Relaxed structures from a DFT study of Ni(PF3) adsorbed on Ni/Si-terminated NiSi(111)

They can include metastable forms and reference structures, such as a clean host or a free molecule. Learned potentials proposed many of the starting structures, and made any amorphous part.

A slab (F3Ni43PSi48), relaxed in rev-vdW-DF2 with the first 51 atoms held:
95
Lattice="12.2077 0 0 -3.6401 9.4845 0 0 0 25" pbc="T T F"
Si 10.925 0.632 6
Si 5.643 3.794 6
Si 0.36 6.955 6
Ni 10.224 2.833 6.214
Ni 4.942 5.995 6.214
Ni -0.341 9.156 6.214
Si 5.426 0.475 6.349
Si 0.144 3.637 6.349
Si 7.069 6.798 6.349
Si 1.746 1.488 6.425
Si 8.671 4.65 6.425
Si 3.389 7.811 6.425
Ni 3.874 2.291 6.56
Ni -1.409 5.453 6.56
Ni 5.516 8.614 6.56
Si 8.455 1.331 6.774
Si 3.172 4.492 6.774
Si -2.11 7.654 6.774
Ni 6.365 2.25 7.511
Ni 1.083 5.412 7.511
Ni 8.008 8.573 7.511
Ni -0.119 1.743 7.78
Ni 6.806 4.905 7.78
Ni 1.523 8.066 7.78
Si 9.998 2.662 8.517
Si 4.716 5.824 8.517
Si -0.567 8.985 8.517
Ni 2.372 1.702 8.731
Ni 9.297 4.863 8.731
Ni 4.015 8.025 8.731
Si 6.102 0.357 8.942
Si 4.499 2.505 8.866
Si 0.82 3.518 8.942
Si -0.783 5.667 8.866
Si 7.745 6.68 8.942
Si 6.142 8.828 8.866
Ni 8.229 1.16 9.077
Ni 2.947 4.321 9.077
Ni -2.336 7.483 9.077
Si 0.603 0.2 9.291
Si 7.528 3.361 9.291
Si 2.246 6.522 9.291
Ni 10.721 1.119 10.028
Ni 5.438 4.28 10.028
Ni 0.156 7.441 10.028
Ni 4.236 0.612 10.296
Ni -1.046 3.773 10.296
Ni 5.879 6.934 10.296
Si 2.147 1.531 11.033
Si 9.072 4.692 11.033
Si 3.789 7.854 11.033
Ni 6.718 0.563 11.242
Ni 1.448 3.717 11.234
Ni 8.358 6.882 11.255
Si 8.858 1.345 11.408
Si 3.585 4.519 11.434
Si -1.707 7.654 11.414
Si 5.174 2.38 11.464
Si -0.108 5.523 11.479
Si 6.825 8.698 11.457
Ni 0.391 0.003 11.576
Ni 7.306 3.176 11.579
Ni 2.028 6.323 11.585
Si -0.313 2.221 11.784
Si 6.591 5.389 11.789
Si 1.334 8.543 11.789
Ni 9.784 3.128 12.521
Ni -0.777 9.44 12.518
Ni 4.456 6.311 12.619
Ni 3.302 2.573 12.833
Ni 4.968 8.944 12.795
Ni -1.983 5.761 12.856
Si 1.287 3.419 13.63
Si 6.582 0.3 13.66
Ni 5.744 2.481 13.698
Ni 0.415 5.64 13.723
Si 8.197 6.557 13.659
Ni 7.4 8.805 13.681
Si 7.885 3.147 13.935
Si -2.671 9.471 13.933
Si 9.547 1.224 14.038
Ni -0.457 1.819 13.972
Si 4.245 4.322 14.03
Ni 6.446 4.981 13.965
Si 2.539 6.164 14.02
Si -1.035 7.546 14.034
Ni 1.168 8.138 13.973
Si 4.2 0.87 14.219
Si -1.091 4.015 14.232
Si 5.875 7.23 14.276
Ni 3.771 7.919 14.701
P 3.73 7.768 16.761
F 4.08 6.4 17.467
F 2.38 8.062 17.524
F 4.671 8.71 17.611

A slab (F3Ni43PSi48), relaxed in rev-vdW-DF2 with the first 51 atoms held:
95
Lattice="12.2077 0 0 -3.6401 9.4845 0 0 0 25" pbc="T T F"
Si 10.925 0.632 6
Si 5.643 3.794 6
Si 0.36 6.955 6
Ni 10.224 2.833 6.214
Ni 4.942 5.995 6.214
Ni -0.341 9.156 6.214
Si 5.426 0.475 6.349
Si 0.144 3.637 6.349
Si 7.069 6.798 6.349
Si 1.746 1.488 6.425
Si 8.671 4.65 6.425
Si 3.389 7.811 6.425
Ni 3.874 2.291 6.56
Ni -1.409 5.453 6.56
Ni 5.516 8.614 6.56
Si 8.455 1.331 6.774
Si 3.172 4.492 6.774
Si -2.11 7.654 6.774
Ni 6.365 2.25 7.511
Ni 1.083 5.412 7.511
Ni 8.008 8.573 7.511
Ni -0.119 1.743 7.78
Ni 6.806 4.905 7.78
Ni 1.523 8.066 7.78
Si 9.998 2.662 8.517
Si 4.716 5.824 8.517
Si -0.567 8.985 8.517
Ni 2.372 1.702 8.731
Ni 9.297 4.863 8.731
Ni 4.015 8.025 8.731
Si 6.102 0.357 8.942
Si 4.499 2.505 8.866
Si 0.82 3.518 8.942
Si -0.783 5.667 8.866
Si 7.745 6.68 8.942
Si 6.142 8.828 8.866
Ni 8.229 1.16 9.077
Ni 2.947 4.321 9.077
Ni -2.336 7.483 9.077
Si 0.603 0.2 9.291
Si 7.528 3.361 9.291
Si 2.246 6.522 9.291
Ni 10.721 1.119 10.028
Ni 5.438 4.28 10.028
Ni 0.156 7.441 10.028
Ni 4.236 0.612 10.296
Ni -1.046 3.773 10.296
Ni 5.879 6.934 10.296
Si 2.147 1.531 11.033
Si 9.072 4.692 11.033
Si 3.789 7.854 11.033
Ni 6.731 0.556 11.234
Ni 8.361 6.886 11.243
Ni 1.433 3.721 11.255
Si 8.868 1.358 11.434
Si 3.575 4.492 11.414
Si -1.708 7.668 11.408
Si 5.175 2.362 11.479
Si -0.1 5.536 11.457
Si 6.817 8.703 11.464
Ni 0.382 0.014 11.579
Ni 7.31 3.162 11.585
Ni 2.033 6.326 11.576
Si -0.334 2.227 11.789
Si 6.617 5.381 11.789
Si 1.33 8.544 11.784
Ni 4.505 6.279 12.518
Ni -0.781 9.451 12.521
Ni 9.738 3.15 12.619
Ni -1.958 5.782 12.795
Ni 4.944 8.896 12.833
Ni 3.3 2.599 12.856
Si 6.57 0.257 13.63
Ni 5.697 2.478 13.723
Si 1.272 3.395 13.659
Ni 0.475 5.644 13.681
Si 8.225 6.622 13.66
Ni 7.387 8.804 13.698
Si 2.612 6.309 13.933
Si -2.68 9.47 13.935
Si 9.528 1.16 14.03
Ni -0.479 1.819 13.964
Si 7.822 3.002 14.021
Si 4.248 4.385 14.034
Ni 6.45 4.976 13.973
Si -1.018 7.546 14.038
Ni 1.186 8.142 13.972
Si 4.191 0.853 14.232
Si 5.843 7.193 14.219
Si -1.051 4.069 14.276
Ni 9.054 4.757 14.701
P 9.013 4.609 16.761
F 9.364 3.242 17.47
F 7.664 4.904 17.526
F 9.956 5.551 17.609

A slab (F3Ni43PSi48), relaxed in rev-vdW-DF2 with the first 51 atoms held:
95
Lattice="12.2077 0 0 -3.6401 9.4845 0 0 0 25" pbc="T T F"
Si 10.925 0.632 6
Si 5.643 3.794 6
Si 0.36 6.955 6
Ni 10.224 2.833 6.214
Ni 4.942 5.995 6.214
Ni -0.341 9.156 6.214
Si 5.426 0.475 6.349
Si 0.144 3.637 6.349
Si 7.069 6.798 6.349
Si 1.746 1.488 6.425
Si 8.671 4.65 6.425
Si 3.389 7.811 6.425
Ni 3.874 2.291 6.56
Ni -1.409 5.453 6.56
Ni 5.516 8.614 6.56
Si 8.455 1.331 6.774
Si 3.172 4.492 6.774
Si -2.11 7.654 6.774
Ni 6.365 2.25 7.511
Ni 1.083 5.412 7.511
Ni 8.008 8.573 7.511
Ni -0.119 1.743 7.78
Ni 6.806 4.905 7.78
Ni 1.523 8.066 7.78
Si 9.998 2.662 8.517
Si 4.716 5.824 8.517
Si -0.567 8.985 8.517
Ni 2.372 1.702 8.731
Ni 9.297 4.863 8.731
Ni 4.015 8.025 8.731
Si 6.102 0.357 8.942
Si 4.499 2.505 8.866
Si 0.82 3.518 8.942
Si -0.783 5.667 8.866
Si 7.745 6.68 8.942
Si 6.142 8.828 8.866
Ni 8.229 1.16 9.077
Ni 2.947 4.321 9.077
Ni -2.336 7.483 9.077
Si 0.603 0.2 9.291
Si 7.528 3.361 9.291
Si 2.246 6.522 9.291
Ni 10.721 1.119 10.028
Ni 5.438 4.28 10.028
Ni 0.156 7.441 10.028
Ni 4.236 0.612 10.296
Ni -1.046 3.773 10.296
Ni 5.879 6.934 10.296
Si 2.147 1.531 11.033
Si 9.072 4.692 11.033
Si 3.789 7.854 11.033
Ni 6.718 0.563 11.242
Ni 1.448 3.718 11.234
Ni 8.358 6.882 11.255
Si 8.858 1.345 11.407
Si 3.585 4.519 11.434
Si -1.707 7.654 11.414
Si 5.174 2.38 11.464
Si -0.108 5.523 11.479
Si 6.825 8.698 11.457
Ni 0.391 0.003 11.576
Ni 7.306 3.176 11.579
Ni 2.027 6.323 11.585
Si -0.313 2.221 11.784
Si 6.591 5.389 11.789
Si 1.334 8.543 11.789
Ni 9.784 3.128 12.521
Ni -0.777 9.44 12.518
Ni 4.456 6.312 12.62
Ni 3.302 2.573 12.833
Ni 4.968 8.944 12.794
Ni -1.983 5.761 12.856
Si 1.287 3.419 13.63
Si 6.582 0.3 13.659
Ni 5.744 2.481 13.698
Ni 0.415 5.64 13.723
Si 8.196 6.557 13.659
Ni 7.4 8.806 13.681
Si 7.885 3.148 13.934
Si -2.671 9.471 13.933
Si 9.547 1.224 14.038
Ni -0.457 1.819 13.972
Si 4.245 4.322 14.031
Ni 6.446 4.981 13.965
Si 2.539 6.164 14.021
Si -1.035 7.547 14.034
Ni 1.167 8.138 13.973
Si 4.2 0.871 14.219
Si -1.091 4.015 14.232
Si 5.874 7.231 14.276
Ni 3.771 7.92 14.701
P 3.729 7.778 16.761
F 4.08 6.414 17.475
F 2.38 8.077 17.524
F 4.672 8.724 17.605

A slab (F3Ni43PSi48), relaxed in rev-vdW-DF2 with the first 51 atoms held:
95
Lattice="12.2077 0 0 -3.6401 9.4845 0 0 0 25" pbc="T T F"
Si 10.925 0.632 6
Si 5.643 3.794 6
Si 0.36 6.955 6
Ni 10.224 2.833 6.214
Ni 4.942 5.995 6.214
Ni -0.341 9.156 6.214
Si 5.426 0.475 6.349
Si 0.144 3.637 6.349
Si 7.069 6.798 6.349
Si 1.746 1.488 6.425
Si 8.671 4.65 6.425
Si 3.389 7.811 6.425
Ni 3.874 2.291 6.56
Ni -1.409 5.453 6.56
Ni 5.516 8.614 6.56
Si 8.455 1.331 6.774
Si 3.172 4.492 6.774
Si -2.11 7.654 6.774
Ni 6.365 2.25 7.511
Ni 1.083 5.412 7.511
Ni 8.008 8.573 7.511
Ni -0.119 1.743 7.78
Ni 6.806 4.905 7.78
Ni 1.523 8.066 7.78
Si 9.998 2.662 8.517
Si 4.716 5.824 8.517
Si -0.567 8.985 8.517
Ni 2.372 1.702 8.731
Ni 9.297 4.863 8.731
Ni 4.015 8.025 8.731
Si 6.102 0.357 8.942
Si 4.499 2.505 8.866
Si 0.82 3.518 8.942
Si -0.783 5.667 8.866
Si 7.745 6.68 8.942
Si 6.142 8.828 8.866
Ni 8.229 1.16 9.077
Ni 2.947 4.321 9.077
Ni -2.336 7.483 9.077
Si 0.603 0.2 9.291
Si 7.528 3.361 9.291
Si 2.246 6.522 9.291
Ni 10.721 1.119 10.028
Ni 5.438 4.28 10.028
Ni 0.156 7.441 10.028
Ni 4.236 0.612 10.296
Ni -1.046 3.773 10.296
Ni 5.879 6.934 10.296
Si 2.147 1.531 11.033
Si 9.072 4.692 11.033
Si 3.789 7.854 11.033
Ni 6.719 0.562 11.244
Ni 1.451 3.723 11.222
Ni 8.367 6.886 11.237
Si 8.863 1.355 11.411
Si 5.166 2.375 11.449
Si 3.585 4.521 11.447
Si -1.701 7.67 11.41
Si -0.104 5.523 11.483
Si 6.821 8.7 11.461
Ni 0.387 0.008 11.58
Ni 7.312 3.166 11.563
Ni 2.029 6.328 11.583
Si -0.301 2.234 11.794
Si 6.616 5.389 11.796
Si 1.316 8.547 11.79
Ni 9.786 3.146 12.53
Ni -0.811 9.467 12.544
Ni 4.49 6.312 12.585
Ni 3.288 2.597 12.845
Ni -1.987 5.771 12.845
Ni 4.948 8.957 12.829
Si 6.551 0.219 13.642
Ni 5.792 2.464 13.644
Si 1.285 3.483 13.635
Si 8.212 6.594 13.63
Ni 0.424 5.707 13.721
Ni 7.399 8.877 13.68
Si 0.951 0.094 13.944
Si 7.899 3.216 13.913
Si 9.513 1.243 14.02
Ni -0.493 1.885 13.984
Ni 6.452 5.001 13.984
Si 2.499 6.523 13.958
Si -1.121 7.567 14.031
Ni 1.046 8.237 13.975
Si 4.286 4.176 14.099
Si 4.202 0.938 14.229
Si -1.081 4.077 14.244
Si 5.93 7.312 14.248
Ni 4.328 6.123 15.114
P 3.926 6.888 16.984
F 3.688 8.442 17.134
F 2.649 6.396 17.77
F 4.98 6.708 18.143
